Relaxed structures from a DFT study of PF2O adsorbed on Pt(111)

They can include metastable forms and reference structures, such as a clean host or a free molecule. Learned potentials proposed many of the starting structures, and made any amorphous part.

A slab (F2OPPt76), relaxed in rev-vdW-DF2 with the first 38 atoms held:
80
Lattice="12.1874 0 0 -6.0937 10.5546 0 0 0 22.5" pbc="T T F"
Pt 0 0 6
Pt 4.811 0.555 6
Pt 9.622 1.111 6
Pt 2.245 1.667 6
Pt 7.056 2.222 6
Pt -0.321 2.777 6
Pt 4.49 3.333 6
Pt 9.301 3.889 6
Pt 1.924 4.444 6
Pt 6.735 5 6
Pt -0.641 5.555 6
Pt 4.169 6.111 6
Pt -3.207 6.666 6
Pt 1.604 7.222 6
Pt 6.414 7.777 6
Pt -0.962 8.333 6
Pt 3.849 8.888 6
Pt -3.528 9.444 6
Pt 1.283 9.999 6
Pt 3.207 0.37 8.283
Pt 8.018 0.926 8.283
Pt 0.641 1.481 8.283
Pt 5.452 2.037 8.283
Pt 10.263 2.592 8.283
Pt 2.886 3.148 8.283
Pt 7.697 3.703 8.283
Pt 0.321 4.259 8.283
Pt 5.132 4.814 8.283
Pt -2.245 5.37 8.283
Pt 2.566 5.925 8.283
Pt 7.377 6.481 8.283
Pt 0 7.036 8.283
Pt 4.811 7.592 8.283
Pt -2.566 8.147 8.283
Pt 2.245 8.703 8.283
Pt -5.132 9.258 8.283
Pt -0.321 9.814 8.283
Pt 4.49 10.369 8.283
Pt 1.614 0.177 10.536
Pt 6.42 0.743 10.538
Pt 11.236 1.293 10.527
Pt 3.857 1.85 10.54
Pt 8.672 2.41 10.537
Pt 6.1 3.522 10.534
Pt 8.352 5.184 10.543
Pt 5.785 6.289 10.533
Pt 3.218 7.404 10.532
Pt -4.146 7.951 10.537
Pt 0.644 8.521 10.533
Pt 5.465 9.067 10.536
Pt -1.916 9.619 10.536
Pt 2.894 10.184 10.539
Pt 1.295 2.966 10.556
Pt -1.266 4.085 10.564
Pt 3.506 4.625 10.588
Pt 0.964 5.738 10.565
Pt -1.574 6.822 10.595
Pt 0.024 0.001 12.831
Pt 4.835 0.566 12.836
Pt 9.636 1.117 12.832
Pt 2.275 1.649 12.823
Pt 7.077 2.227 12.832
Pt -0.318 2.739 12.803
Pt 4.554 3.324 12.84
Pt 9.301 3.883 12.83
Pt 6.766 5.01 12.839
Pt 4.23 6.142 12.833
Pt 1.65 7.272 12.799
Pt 6.439 7.794 12.832
Pt -0.948 8.374 12.835
Pt 3.882 8.906 12.832
Pt -3.506 9.448 12.838
Pt 1.307 10.018 12.834
Pt 2.031 4.444 12.893
Pt -3.212 6.691 12.852
Pt -0.652 5.587 12.969
O 1.5 4.583 15.016
P 0.101 5.199 15.001
F -0.833 4.305 15.896
F 0.122 6.469 15.929

A slab (F2OPPt76), relaxed in rev-vdW-DF2 with the first 38 atoms held:
80
Lattice="12.1874 0 0 -6.0937 10.5546 0 0 0 22.5" pbc="T T F"
Pt 0 0 6
Pt 4.811 0.555 6
Pt 9.622 1.111 6
Pt 2.245 1.667 6
Pt 7.056 2.222 6
Pt -0.321 2.777 6
Pt 4.49 3.333 6
Pt 9.301 3.889 6
Pt 1.924 4.444 6
Pt 6.735 5 6
Pt -0.641 5.555 6
Pt 4.169 6.111 6
Pt -3.207 6.666 6
Pt 1.604 7.222 6
Pt 6.414 7.777 6
Pt -0.962 8.333 6
Pt 3.849 8.888 6
Pt -3.528 9.444 6
Pt 1.283 9.999 6
Pt 3.207 0.37 8.283
Pt 8.018 0.926 8.283
Pt 0.641 1.481 8.283
Pt 5.452 2.037 8.283
Pt 10.263 2.592 8.283
Pt 2.886 3.148 8.283
Pt 7.697 3.703 8.283
Pt 0.321 4.259 8.283
Pt 5.132 4.814 8.283
Pt -2.245 5.37 8.283
Pt 2.566 5.925 8.283
Pt 7.377 6.481 8.283
Pt 0 7.036 8.283
Pt 4.811 7.592 8.283
Pt -2.566 8.147 8.283
Pt 2.245 8.703 8.283
Pt -5.132 9.258 8.283
Pt -0.321 9.814 8.283
Pt 4.49 10.369 8.283
Pt 1.606 0.18 10.541
Pt 6.416 0.737 10.537
Pt 11.228 1.292 10.54
Pt 3.853 1.844 10.535
Pt 8.663 2.403 10.539
Pt 1.288 2.958 10.54
Pt -1.28 4.071 10.537
Pt 3.532 4.625 10.538
Pt 0.969 5.735 10.54
Pt -1.598 6.844 10.536
Pt 3.213 7.404 10.535
Pt -4.167 7.96 10.538
Pt 0.645 8.512 10.539
Pt 5.452 9.069 10.535
Pt -1.922 9.62 10.541
Pt 2.887 10.18 10.541
Pt 6.103 3.527 10.567
Pt 8.33 5.18 10.569
Pt 5.786 6.28 10.571
Pt 0.009 0.006 12.837
Pt 4.813 0.55 12.835
Pt 9.636 1.103 12.833
Pt 2.249 1.667 12.835
Pt 7.065 2.189 12.817
Pt -0.303 2.773 12.834
Pt 4.479 3.319 12.818
Pt 9.341 3.879 12.817
Pt 1.929 4.445 12.837
Pt -0.624 5.559 12.834
Pt 4.152 6.122 12.822
Pt -3.18 6.685 12.817
Pt 1.608 7.226 12.835
Pt 6.42 7.808 12.821
Pt -0.948 8.334 12.836
Pt 3.857 8.89 12.835
Pt -3.518 9.449 12.838
Pt 1.292 9.989 12.835
Pt 6.738 5.003 12.925
O 6.677 5.105 14.992
F 6.942 2.698 15.675
F 8.883 4.102 15.665
P 7.317 4.226 16.1
